Relaxed structures from a DFT study of C on Se's site beside a vacancy of Se in the same plane in free-standing monolayer 2H-WSe2

They can include metastable forms and reference structures, such as a clean host or a free molecule. Learned potentials proposed many of the starting structures, and made any amorphous part.

A slab (CSe70W36, charge -1, net moment 1 μB), relaxed in r2SCAN+rVV10:
107
Lattice="19.7951 0 0 -9.8975 17.143 0 0 0 19" pbc="T T F"
Se -0.014 1.887 7.64
Se -1.668 4.769 7.693
Se 3.324 1.902 7.907
Se 16.502 1.904 7.872
Se 1.623 4.799 7.883
Se 14.855 4.787 7.926
Se -3.316 7.614 7.914
Se 0.008 7.605 7.916
Se -8.24 16.172 7.928
Se 8.234 16.173 7.931
Se 6.608 1.912 7.996
Se 9.902 1.914 8.017
Se 13.201 1.912 7.981
Se 4.934 4.775 7.998
Se 8.242 4.769 8.032
Se 11.547 4.77 8.012
Se 3.299 7.619 7.999
Se 6.591 7.619 8.038
Se 9.888 7.619 8.038
Se 13.184 7.622 7.998
Se -4.955 10.473 7.992
Se -1.647 10.49 7.966
Se 1.655 10.472 8
Se 4.947 10.47 8.034
Se 8.239 10.47 8.036
Se 11.54 10.473 8.021
Se -6.595 13.324 7.99
Se -3.293 13.334 7.994
Se 0.009 13.338 8.005
Se 3.302 13.329 8.02
Se 6.592 13.325 8.013
Se 9.891 13.322 7.997
Se -4.93 16.183 7.967
Se -1.638 16.195 8.004
Se 1.654 16.195 8.009
Se 4.944 16.187 7.977
W -1.533 2.91 9.404
W -0.013 0.116 9.517
W 1.532 2.818 9.468
W -0.151 5.635 9.483
W -3.17 5.67 9.495
W 3.291 0.01 9.59
W 16.519 0.033 9.593
W 4.92 2.855 9.63
W 14.911 2.884 9.58
W 3.236 5.699 9.631
W 13.231 5.716 9.646
W -4.934 8.55 9.637
W -1.653 8.541 9.581
W 1.626 8.542 9.639
W -3.295 11.419 9.647
W -8.25 14.298 9.633
W -4.95 14.291 9.649
W 8.251 14.309 9.646
W 6.593 0.002 9.654
W 9.905 0.005 9.674
W 13.218 0.014 9.654
W 8.243 2.857 9.681
W 11.571 2.863 9.668
W 6.574 5.707 9.689
W 9.904 5.711 9.695
W 4.927 8.56 9.692
W 8.24 8.569 9.705
W 11.553 8.569 9.686
W -6.593 11.429 9.668
W -0.004 11.418 9.655
W 3.289 11.422 9.685
W 6.593 11.434 9.696
W 9.895 11.435 9.685
W -1.647 14.286 9.664
W 1.654 14.29 9.676
W 4.955 14.303 9.671
C -0.051 1.967 10.396
Se 3.166 1.928 11.221
Se 16.684 2.028 11.179
Se 1.435 4.666 11.195
Se 15.008 4.768 11.233
Se -3.231 7.513 11.239
Se -0.073 7.482 11.227
Se -8.303 16.279 11.235
Se 6.557 1.905 11.319
Se 9.914 1.911 11.336
Se 13.281 1.938 11.293
Se 4.871 4.739 11.312
Se 11.596 4.762 11.335
Se 3.241 7.576 11.324
Se 13.233 7.605 11.324
Se -4.929 10.45 11.314
Se -1.652 10.423 11.29
Se 1.621 10.438 11.324
Se 11.558 10.484 11.343
Se -3.304 13.326 11.316
Se -0.003 13.322 11.327
Se 3.305 13.342 11.34
Se -6.605 13.356 11.316
Se 6.613 13.37 11.336
Se 9.902 13.373 11.319
Se -4.985 16.212 11.295
Se -1.657 16.194 11.327
Se 1.672 16.207 11.331
Se 4.999 16.243 11.305
Se 8.296 16.297 11.251
Se 8.236 4.756 11.351
Se 6.575 7.607 11.36
Se 9.906 7.616 11.359
Se 4.933 10.472 11.355
Se 8.248 10.487 11.36

A slab (CSe70W36, charge -2), relaxed in r2SCAN+rVV10:
107
Lattice="19.7951 0 0 -9.8975 17.143 0 0 0 19" pbc="T T F"
Se -0.004 1.868 7.623
Se -1.668 4.736 7.733
Se 3.32 1.909 7.933
Se 16.49 1.901 7.887
Se 1.618 4.79 7.92
Se -3.313 7.612 7.94
Se 8.245 16.175 7.948
Se 6.607 1.91 8.013
Se 9.9 1.912 8.034
Se 13.197 1.91 7.994
Se 4.94 4.776 8.01
Se 8.246 4.769 8.049
Se 11.549 4.77 8.03
Se 14.858 4.791 7.954
Se 0.003 7.585 7.955
Se 3.295 7.617 8.019
Se 13.187 7.623 8.02
Se -4.953 10.472 8.017
Se -1.647 10.486 7.99
Se 1.651 10.466 8.023
Se 11.543 10.473 8.042
Se -6.595 13.326 8.011
Se -3.295 13.334 8.016
Se 0.007 13.335 8.025
Se 3.301 13.327 8.038
Se 6.594 13.327 8.03
Se 9.893 13.32 8.017
Se -8.247 16.172 7.955
Se -4.936 16.186 7.989
Se -1.642 16.194 8.024
Se 1.652 16.192 8.026
Se 4.946 16.186 7.992
Se 6.591 7.621 8.056
Se 9.891 7.62 8.056
Se 4.945 10.471 8.052
Se 8.24 10.471 8.055
W -1.482 2.85 9.428
W -0.01 0.145 9.542
W 1.512 2.803 9.493
W -0.171 5.623 9.529
W -3.157 5.685 9.526
W 3.288 0.012 9.612
W 16.522 0.028 9.604
W 4.93 2.863 9.649
W 14.889 2.892 9.598
W -1.656 8.544 9.611
W 6.591 0.003 9.673
W 9.903 0.004 9.691
W 13.216 0.012 9.668
W 8.243 2.854 9.698
W 11.569 2.86 9.684
W 3.257 5.699 9.65
W 6.577 5.707 9.705
W 9.907 5.71 9.712
W 13.229 5.719 9.666
W -4.93 8.549 9.662
W 1.623 8.538 9.665
W 4.926 8.561 9.709
W 8.241 8.57 9.722
W 11.555 8.571 9.706
W -6.591 11.431 9.69
W -3.294 11.42 9.671
W -0.005 11.417 9.677
W 3.287 11.421 9.704
W 6.593 11.436 9.713
W 9.896 11.433 9.704
W -8.252 14.29 9.657
W -4.951 14.293 9.671
W -1.648 14.286 9.684
W 1.653 14.288 9.693
W 4.955 14.302 9.687
W 8.255 14.304 9.665
C -0.046 1.976 10.464
Se 3.164 1.937 11.24
Se 16.671 2.025 11.177
Se 1.461 4.663 11.219
Se 6.558 1.906 11.34
Se 13.275 1.934 11.311
Se 4.882 4.742 11.334
Se 15.007 4.773 11.253
Se -3.228 7.517 11.277
Se -0.077 7.478 11.261
Se 3.245 7.574 11.344
Se 13.233 7.605 11.345
Se -1.652 10.426 11.315
Se 1.621 10.436 11.346
Se -4.929 10.451 11.337
Se -3.305 13.329 11.337
Se -0.003 13.323 11.347
Se -6.605 13.357 11.34
Se 9.902 13.37 11.34
Se -4.989 16.216 11.316
Se -1.659 16.195 11.345
Se 1.672 16.205 11.347
Se 5.002 16.244 11.318
Se -8.31 16.28 11.257
Se 8.302 16.298 11.27
Se 9.913 1.91 11.353
Se 8.238 4.755 11.366
Se 11.595 4.759 11.353
Se 6.576 7.607 11.376
Se 9.907 7.615 11.376
Se 4.934 10.472 11.372
Se 8.247 10.486 11.377
Se 11.558 10.484 11.364
Se 3.305 13.342 11.356
Se 6.613 13.372 11.353

A slab (CSe70W36, charge -2), relaxed in HSE06:
107
Lattice="19.7233 0 0 -9.8616 17.0809 0 0 0 19" pbc="T T F"
Se -0.003 1.856 7.631
Se -1.659 4.715 7.747
Se 3.31 1.901 7.932
Se 16.43 1.895 7.89
Se 1.611 4.775 7.919
Se -3.301 7.583 7.942
Se 8.214 16.116 7.946
Se 6.584 1.904 8.012
Se 9.865 1.906 8.032
Se 13.149 1.904 7.993
Se 4.925 4.76 8.008
Se 8.217 4.752 8.047
Se 11.508 4.754 8.029
Se 14.804 4.777 7.956
Se 0.004 7.557 7.955
Se 3.284 7.59 8.018
Se 13.138 7.597 8.021
Se -4.934 10.433 8.018
Se -1.641 10.448 7.99
Se 1.646 10.427 8.023
Se 11.501 10.436 8.041
Se -6.571 13.277 8.012
Se -3.283 13.286 8.016
Se 0.007 13.286 8.024
Se 3.289 13.278 8.036
Se 6.572 13.28 8.029
Se 9.858 13.271 8.017
Se -8.214 16.112 7.953
Se -4.916 16.126 7.988
Se -1.635 16.135 8.022
Se 1.646 16.133 8.024
Se 4.927 16.127 7.991
Se 6.569 7.594 8.054
Se 9.856 7.593 8.055
Se 4.929 10.434 8.05
Se 8.211 10.433 8.054
W -1.472 2.83 9.431
W -0.009 0.136 9.536
W 1.512 2.796 9.488
W -0.165 5.61 9.529
W -3.149 5.667 9.527
W 3.278 0.01 9.608
W 16.461 0.024 9.6
W 4.914 2.854 9.644
W 14.83 2.885 9.596
W 3.249 5.68 9.646
W -1.649 8.513 9.608
W 6.568 0.003 9.668
W 9.868 0.004 9.686
W 13.169 0.012 9.663
W 8.214 2.845 9.693
W 11.527 2.85 9.679
W 6.555 5.688 9.699
W 9.871 5.691 9.707
W 13.18 5.701 9.664
W -4.913 8.518 9.66
W 1.619 8.506 9.661
W 4.91 8.531 9.704
W 8.212 8.539 9.717
W 11.512 8.541 9.702
W -6.567 11.389 9.687
W -3.282 11.379 9.667
W -0.004 11.376 9.673
W 3.277 11.379 9.698
W 6.571 11.394 9.708
W 9.861 11.392 9.7
W -8.223 14.239 9.654
W -4.932 14.241 9.667
W -1.642 14.234 9.679
W 1.647 14.236 9.688
W 4.937 14.25 9.682
W 8.228 14.253 9.661
C -0.043 1.97 10.461
Se 3.154 1.93 11.23
Se 16.603 2.012 11.17
Se 1.464 4.647 11.212
Se 14.948 4.757 11.249
Se 6.535 1.9 11.33
Se 9.877 1.903 11.344
Se 13.224 1.927 11.304
Se 4.868 4.726 11.325
Se 11.552 4.742 11.345
Se -3.215 7.492 11.273
Se -0.077 7.454 11.256
Se 3.236 7.547 11.336
Se 13.183 7.579 11.34
Se -4.91 10.413 11.33
Se -1.645 10.389 11.308
Se 1.617 10.398 11.337
Se -6.581 13.309 11.332
Se -3.292 13.281 11.329
Se -0.002 13.275 11.338
Se 3.294 13.294 11.348
Se 6.591 13.324 11.344
Se 9.866 13.321 11.333
Se -1.651 16.137 11.337
Se 1.666 16.147 11.338
Se -8.278 16.221 11.25
Se -4.969 16.157 11.308
Se 4.983 16.183 11.309
Se 8.273 16.239 11.263
Se 8.21 4.739 11.357
Se 6.553 7.58 11.367
Se 9.87 7.588 11.368
Se 4.917 10.435 11.363
Se 8.217 10.448 11.369
Se 11.516 10.447 11.357

A slab (CSe70W36), relaxed in HSE06:
107
Lattice="19.7233 0 0 -9.8616 17.0809 0 0 0 19" pbc="T T F"
Se -0.022 1.887 7.675
Se -1.667 4.787 7.661
Se 3.327 1.888 7.883
Se 16.447 1.9 7.858
Se 1.625 4.795 7.854
Se 14.792 4.771 7.9
Se -3.311 7.593 7.889
Se 0.013 7.592 7.885
Se -1.639 10.455 7.944
Se -8.195 16.103 7.909
Se -4.902 16.12 7.948
Se 8.192 16.107 7.921
Se 6.591 1.904 7.98
Se 9.869 1.908 8.001
Se 13.153 1.906 7.968
Se 4.915 4.757 7.986
Se 8.212 4.753 8.015
Se 11.501 4.752 7.995
Se 3.291 7.594 7.98
Se 6.568 7.59 8.02
Se 9.85 7.59 8.019
Se 13.132 7.594 7.977
Se -4.937 10.436 7.969
Se 1.653 10.439 7.979
Se 4.93 10.431 8.016
Se 8.209 10.431 8.019
Se 11.495 10.433 8.001
Se -6.565 13.269 7.971
Se -3.277 13.285 7.973
Se 0.012 13.291 7.985
Se 3.292 13.282 8.003
Se 6.565 13.271 7.999
Se 9.855 13.274 7.982
Se -1.627 16.136 7.985
Se 1.649 16.137 7.992
Se 4.922 16.127 7.965
W 1.561 2.823 9.441
W -1.586 2.96 9.38
W -0.135 5.625 9.445
W -0.01 0.063 9.502
W -3.18 5.644 9.462
W 3.288 0.007 9.569
W 6.575 0.001 9.633
W 13.169 0.014 9.637
W 16.453 0.04 9.581
W 4.904 2.836 9.609
W 11.529 2.856 9.65
W 14.87 2.87 9.561
W 3.214 5.681 9.611
W 13.182 5.695 9.625
W -4.92 8.52 9.612
W -1.646 8.507 9.553
W 1.624 8.515 9.615
W -6.568 11.382 9.645
W -3.283 11.376 9.623
W -0.002 11.377 9.631
W -8.212 14.244 9.612
W -4.927 14.234 9.627
W -1.639 14.233 9.642
W 8.215 14.257 9.629
W 9.871 0.006 9.655
W 8.216 2.848 9.662
W 6.55 5.687 9.67
W 9.867 5.691 9.675
W 4.912 8.527 9.672
W 8.21 8.538 9.685
W 11.509 8.537 9.663
W 3.279 11.38 9.664
W 6.57 11.388 9.677
W 9.859 11.393 9.664
W 1.649 14.239 9.656
W 4.938 14.249 9.654
C -0.061 1.942 10.256
Se 3.166 1.913 11.199
Se 16.629 2.024 11.176
Se 1.42 4.656 11.166
Se 14.95 4.75 11.21
Se -3.223 7.484 11.202
Se -0.07 7.46 11.194
Se -8.252 16.205 11.213
Se 8.252 16.228 11.231
Se 6.539 1.897 11.296
Se 9.88 1.905 11.315
Se 13.236 1.934 11.27
Se 4.85 4.721 11.287
Se 8.206 4.739 11.329
Se 11.553 4.747 11.312
Se 3.23 7.553 11.3
Se 6.552 7.579 11.339
Se 9.87 7.588 11.336
Se 13.184 7.579 11.299
Se -4.91 10.41 11.288
Se -1.645 10.382 11.261
Se 1.616 10.401 11.299
Se 4.915 10.431 11.333
Se 8.219 10.447 11.338
Se 11.516 10.444 11.319
Se -6.575 13.3 11.29
Se -3.288 13.274 11.291
Se -0.002 13.272 11.303
Se 3.292 13.292 11.318
Se 6.586 13.315 11.316
Se 9.869 13.324 11.296
Se -4.957 16.147 11.271
Se -1.647 16.134 11.304
Se 1.666 16.147 11.309
Se 4.974 16.182 11.287

A slab (CSe70W36, charge -1, net moment 1 μB), relaxed in HSE06:
107
Lattice="19.7233 0 0 -9.8616 17.0809 0 0 0 19" pbc="T T F"
Se -0.015 1.88 7.649
Se -1.661 4.753 7.704
Se 3.313 1.895 7.906
Se 16.44 1.897 7.872
Se 1.617 4.786 7.882
Se 14.8 4.772 7.927
Se -3.305 7.587 7.916
Se 0.009 7.579 7.915
Se -8.21 16.114 7.928
Se 8.204 16.115 7.93
Se 6.584 1.906 7.995
Se 9.866 1.908 8.016
Se 13.152 1.906 7.98
Se 4.917 4.759 7.996
Se 8.213 4.753 8.03
Se 11.505 4.754 8.012
Se 3.288 7.592 7.998
Se 6.568 7.592 8.036
Se 9.853 7.592 8.036
Se 13.136 7.595 7.998
Se -4.937 10.435 7.992
Se 1.649 10.435 7.999
Se 4.93 10.433 8.032
Se 8.21 10.433 8.034
Se 11.498 10.435 8.019
Se -1.641 10.453 7.966
Se -6.571 13.276 7.989
Se -3.281 13.287 7.992
Se 0.009 13.291 8.003
Se 3.29 13.281 8.018
Se 6.569 13.277 8.012
Se 9.855 13.274 7.996
Se -4.911 16.125 7.965
Se -1.633 16.137 8.002
Se 1.647 16.136 8.007
Se 4.925 16.128 7.976
W -1.532 2.895 9.403
W -0.013 0.111 9.514
W 1.529 2.812 9.464
W -0.144 5.621 9.481
W -3.163 5.652 9.495
W 3.279 0.01 9.585
W 6.569 0.003 9.649
W 13.169 0.014 9.649
W 16.458 0.032 9.589
W 4.903 2.846 9.625
W 14.854 2.875 9.578
W 3.226 5.679 9.627
W 13.182 5.697 9.644
W -4.916 8.519 9.634
W -1.646 8.511 9.578
W 1.621 8.512 9.635
W -3.283 11.379 9.643
W -0.003 11.378 9.65
W -8.222 14.246 9.629
W -4.932 14.239 9.644
W 8.223 14.258 9.641
W 9.869 0.006 9.669
W 8.213 2.848 9.676
W 11.528 2.854 9.664
W 6.551 5.688 9.683
W 9.868 5.692 9.689
W 4.911 8.53 9.687
W 8.211 8.539 9.699
W 11.511 8.539 9.681
W -6.569 11.388 9.664
W 3.278 11.381 9.679
W 6.571 11.393 9.69
W 9.86 11.394 9.679
W -1.641 14.235 9.659
W 1.648 14.239 9.67
W 4.938 14.251 9.666
C -0.052 1.963 10.393
Se 3.155 1.921 11.213
Se 16.617 2.016 11.174
Se 1.436 4.652 11.188
Se 14.95 4.751 11.229
Se -3.219 7.489 11.234
Se -0.072 7.459 11.221
Se -8.272 16.22 11.228
Se 8.265 16.237 11.245
Se 6.533 1.9 11.31
Se 9.877 1.905 11.328
Se 13.231 1.931 11.285
Se 4.855 4.723 11.304
Se 8.206 4.74 11.342
Se 11.552 4.745 11.327
Se 3.232 7.55 11.316
Se 13.184 7.579 11.318
Se -4.912 10.413 11.307
Se -1.645 10.387 11.282
Se 1.617 10.401 11.316
Se 4.917 10.435 11.346
Se 11.515 10.447 11.335
Se -6.582 13.309 11.307
Se -3.293 13.279 11.307
Se -0.003 13.275 11.319
Se 3.293 13.294 11.331
Se 6.59 13.322 11.327
Se 9.866 13.325 11.311
Se -1.652 16.137 11.318
Se 1.666 16.148 11.322
Se -4.966 16.154 11.287
Se 4.98 16.183 11.296
Se 6.552 7.58 11.351
Se 9.87 7.589 11.351
Se 8.218 10.449 11.351

A slab (CSe70W36, charge +2), relaxed in rev-vdW-DF2:
107
Lattice="19.8263 0 0 -9.9132 17.1701 0 0 0 19" pbc="T T F"
Se -1.683 4.808 7.629
Se -0.017 1.909 7.664
Se 1.639 4.828 7.845
Se 3.325 1.903 7.885
Se 16.545 1.92 7.864
Se 14.862 4.795 7.886
Se -3.331 7.641 7.868
Se 0.009 7.631 7.877
Se -4.964 10.492 7.948
Se -1.654 10.514 7.929
Se -8.231 16.194 7.9
Se -4.926 16.206 7.938
Se 8.228 16.197 7.907
Se 6.621 1.922 7.98
Se 9.921 1.917 7.989
Se 13.223 1.924 7.965
Se 4.947 4.779 7.976
Se 8.252 4.777 8.006
Se 11.559 4.778 7.983
Se 3.304 7.636 7.97
Se 6.604 7.632 8.007
Se 9.901 7.625 8.001
Se 13.195 7.634 7.961
Se 1.662 10.5 7.961
Se 4.955 10.484 7.998
Se 8.249 10.483 8.004
Se 11.559 10.488 7.983
Se -6.604 13.341 7.961
Se 6.6 13.343 7.985
Se 9.905 13.34 7.964
Se -3.292 13.361 7.96
Se 0.012 13.363 7.969
Se 3.306 13.356 7.993
Se -1.64 16.227 7.979
Se 1.662 16.229 7.984
Se 4.948 16.213 7.95
W -1.576 3.006 9.406
W -0.011 0.045 9.521
W 1.565 2.871 9.463
W -0.159 5.636 9.453
W -3.2 5.677 9.46
W 3.312 0.003 9.59
W 6.602 0.007 9.649
W 16.532 0.035 9.596
W 4.911 2.848 9.63
W 14.954 2.888 9.579
W 3.244 5.704 9.623
W 13.249 5.726 9.633
W -4.948 8.57 9.617
W -1.655 8.556 9.557
W 1.625 8.572 9.622
W -3.309 11.439 9.628
W -0.003 11.438 9.638
W -8.265 14.324 9.621
W -4.955 14.309 9.638
W 8.266 14.331 9.637
W 9.923 0.009 9.668
W 13.247 0.021 9.651
W 8.269 2.863 9.678
W 11.581 2.874 9.665
W 6.582 5.724 9.682
W 9.916 5.721 9.687
W 4.936 8.574 9.681
W 8.259 8.58 9.692
W 11.563 8.584 9.669
W -6.6 11.441 9.651
W 3.301 11.438 9.671
W 6.598 11.449 9.683
W 9.912 11.448 9.669
W -1.641 14.309 9.652
W 1.651 14.318 9.666
W 4.967 14.328 9.664
C -0.058 1.908 10.261
Se 3.169 1.922 11.237
Se 16.733 2.046 11.208
Se 1.428 4.698 11.2
Se 15.031 4.784 11.239
Se -3.245 7.527 11.222
Se -0.077 7.493 11.219
Se 6.574 1.914 11.331
Se 13.303 1.952 11.306
Se 4.881 4.75 11.326
Se 11.613 4.777 11.346
Se 3.24 7.598 11.326
Se 13.249 7.622 11.326
Se -1.658 10.439 11.287
Se -4.938 10.465 11.32
Se 1.623 10.463 11.33
Se 11.578 10.498 11.347
Se -3.303 13.345 11.321
Se -0.002 13.338 11.338
Se -6.616 13.368 11.318
Se 3.307 13.363 11.345
Se 6.623 13.384 11.345
Se 9.918 13.383 11.326
Se -4.98 16.225 11.314
Se -1.657 16.219 11.337
Se 1.679 16.236 11.343
Se -8.292 16.285 11.256
Se 4.999 16.265 11.328
Se 8.289 16.305 11.27
Se 9.933 1.913 11.356
Se 8.247 4.768 11.364
Se 6.588 7.626 11.371
Se 9.923 7.628 11.37
Se 4.941 10.486 11.365
Se 8.26 10.501 11.364

A slab (CSe70W36, charge +1, net moment 1 μB), relaxed in rev-vdW-DF2:
107
Lattice="19.8263 0 0 -9.9132 17.1701 0 0 0 19" pbc="T T F"
Se -1.679 4.808 7.634
Se -0.018 1.906 7.655
Se 1.636 4.822 7.844
Se 3.332 1.901 7.88
Se 16.541 1.916 7.859
Se 14.866 4.795 7.887
Se -3.329 7.636 7.871
Se 0.01 7.632 7.872
Se -4.964 10.491 7.95
Se -1.651 10.511 7.929
Se -8.236 16.193 7.899
Se -4.927 16.206 7.935
Se 8.233 16.198 7.91
Se 6.623 1.918 7.972
Se 9.92 1.918 7.987
Se 13.222 1.921 7.96
Se 4.943 4.78 7.973
Se 8.253 4.777 8.002
Se 11.56 4.777 7.981
Se 3.306 7.635 7.966
Se 6.603 7.63 8.005
Se 9.901 7.628 8.001
Se 13.198 7.634 7.96
Se 1.661 10.497 7.962
Se 4.955 10.485 7.998
Se 8.25 10.485 8.003
Se 11.557 10.488 7.984
Se -6.603 13.341 7.959
Se 6.6 13.343 7.985
Se 9.905 13.343 7.964
Se -3.293 13.357 7.958
Se 0.012 13.362 7.969
Se 3.308 13.354 7.989
Se -1.638 16.225 7.974
Se 1.66 16.225 7.981
Se 4.948 16.213 7.95
W -1.578 2.993 9.4
W -0.009 0.063 9.518
W 1.562 2.853 9.457
W -0.149 5.645 9.451
W -3.197 5.675 9.463
W 3.309 0.004 9.583
W 6.605 0.005 9.643
W 13.243 0.019 9.647
W 16.533 0.037 9.593
W 4.921 2.85 9.622
W 14.95 2.887 9.574
W 3.236 5.708 9.619
W 13.249 5.725 9.631
W -4.946 8.568 9.615
W -1.655 8.553 9.556
W 1.628 8.566 9.619
W -6.601 11.441 9.65
W -3.305 11.437 9.627
W -0.002 11.438 9.636
W -8.262 14.321 9.619
W -4.953 14.31 9.634
W -1.645 14.309 9.648
W 8.263 14.331 9.636
W 9.923 0.008 9.663
W 8.262 2.863 9.672
W 11.585 2.873 9.66
W 6.583 5.72 9.678
W 9.917 5.721 9.682
W 4.937 8.573 9.677
W 8.255 8.581 9.689
W 11.566 8.582 9.667
W 3.298 11.44 9.669
W 6.601 11.448 9.681
W 9.911 11.451 9.668
W 1.654 14.316 9.662
W 4.964 14.327 9.661
C -0.062 1.932 10.278
Se 3.175 1.923 11.23
Se 16.725 2.042 11.204
Se 1.427 4.691 11.195
Se 15.029 4.781 11.236
Se -3.243 7.525 11.224
Se -0.074 7.496 11.217
Se -8.294 16.288 11.248
Se 6.574 1.911 11.326
Se 9.931 1.914 11.347
Se 13.303 1.949 11.301
Se 4.877 4.748 11.318
Se 11.612 4.775 11.34
Se 3.243 7.596 11.323
Se 13.251 7.621 11.323
Se -1.656 10.437 11.284
Se -4.937 10.465 11.315
Se 1.624 10.459 11.325
Se 11.577 10.498 11.344
Se -3.304 13.344 11.317
Se -0.003 13.34 11.331
Se -6.613 13.369 11.315
Se 3.307 13.363 11.343
Se 6.621 13.384 11.342
Se 9.918 13.388 11.324
Se -4.981 16.228 11.305
Se -1.657 16.219 11.331
Se 1.676 16.234 11.337
Se 4.998 16.266 11.322
Se 8.292 16.31 11.264
Se 8.248 4.766 11.358
Se 6.587 7.622 11.366
Se 9.922 7.628 11.363
Se 4.94 10.486 11.36
Se 8.261 10.502 11.362

A slab (CSe70W36), relaxed in rev-vdW-DF2:
107
Lattice="19.8263 0 0 -9.9132 17.1701 0 0 0 19" pbc="T T F"
Se -0.019 1.901 7.639
Se -1.674 4.809 7.638
Se 16.535 1.912 7.849
Se 1.633 4.818 7.844
Se 3.339 1.9 7.873
Se 14.87 4.796 7.887
Se -3.327 7.632 7.876
Se 0.012 7.632 7.871
Se -1.648 10.509 7.93
Se -8.24 16.192 7.897
Se -4.929 16.206 7.934
Se 4.948 16.213 7.95
Se 8.237 16.197 7.91
Se 6.624 1.915 7.965
Se 9.92 1.919 7.986
Se 13.223 1.917 7.955
Se 4.94 4.782 7.971
Se 8.254 4.778 8
Se 11.561 4.777 7.98
Se 3.307 7.634 7.965
Se 6.602 7.63 8.005
Se 9.901 7.631 8.003
Se 13.201 7.634 7.961
Se -4.963 10.492 7.953
Se 1.66 10.495 7.964
Se 4.955 10.487 8.001
Se 8.252 10.487 8.003
Se 11.556 10.489 7.986
Se -6.6 13.341 7.957
Se 6.598 13.342 7.984
Se 9.906 13.346 7.966
Se -3.294 13.355 7.958
Se 0.011 13.362 7.971
Se 3.308 13.352 7.988
Se -1.636 16.222 7.971
Se 1.658 16.222 7.978
W 1.557 2.834 9.45
W -1.58 2.975 9.386
W -0.009 0.079 9.509
W -3.191 5.671 9.468
W -0.141 5.653 9.45
W 3.305 0.008 9.575
W 6.609 0.002 9.638
W 13.238 0.015 9.643
W 16.535 0.041 9.588
W 4.929 2.852 9.615
W 14.949 2.887 9.567
W 3.231 5.71 9.616
W 13.25 5.724 9.63
W -4.945 8.566 9.616
W -1.654 8.552 9.558
W 1.63 8.562 9.619
W -6.603 11.443 9.65
W -3.301 11.436 9.628
W -0.002 11.437 9.636
W -8.256 14.32 9.617
W -4.953 14.31 9.632
W -1.648 14.309 9.647
W 8.258 14.332 9.633
W 9.922 0.007 9.66
W 8.258 2.863 9.667
W 11.589 2.872 9.656
W 6.583 5.717 9.675
W 9.918 5.721 9.679
W 4.936 8.573 9.676
W 8.253 8.584 9.689
W 11.569 8.583 9.667
W 3.295 11.441 9.669
W 6.604 11.449 9.681
W 9.91 11.454 9.668
W 1.657 14.314 9.661
W 4.962 14.326 9.659
C -0.063 1.957 10.291
Se 3.179 1.925 11.223
Se 16.721 2.038 11.197
Se 1.424 4.683 11.19
Se 15.029 4.777 11.234
Se -3.241 7.522 11.226
Se -0.07 7.499 11.218
Se -8.298 16.293 11.237
Se 6.573 1.907 11.321
Se 9.931 1.916 11.34
Se 13.305 1.945 11.295
Se 4.875 4.747 11.312
Se 11.612 4.773 11.337
Se 3.245 7.593 11.324
Se 13.253 7.619 11.322
Se -1.654 10.436 11.285
Se -4.937 10.465 11.313
Se 1.624 10.457 11.324
Se 11.575 10.499 11.342
Se -3.306 13.344 11.315
Se -0.003 13.343 11.327
Se -6.61 13.371 11.314
Se 3.308 13.363 11.342
Se 6.619 13.386 11.34
Se 9.919 13.394 11.319
Se -4.983 16.232 11.297
Se -1.657 16.219 11.329
Se 1.674 16.233 11.334
Se 4.999 16.267 11.314
Se 8.296 16.316 11.254
Se 8.248 4.765 11.353
Se 6.586 7.62 11.362
Se 9.922 7.63 11.359
Se 4.94 10.487 11.356
Se 8.262 10.503 11.361
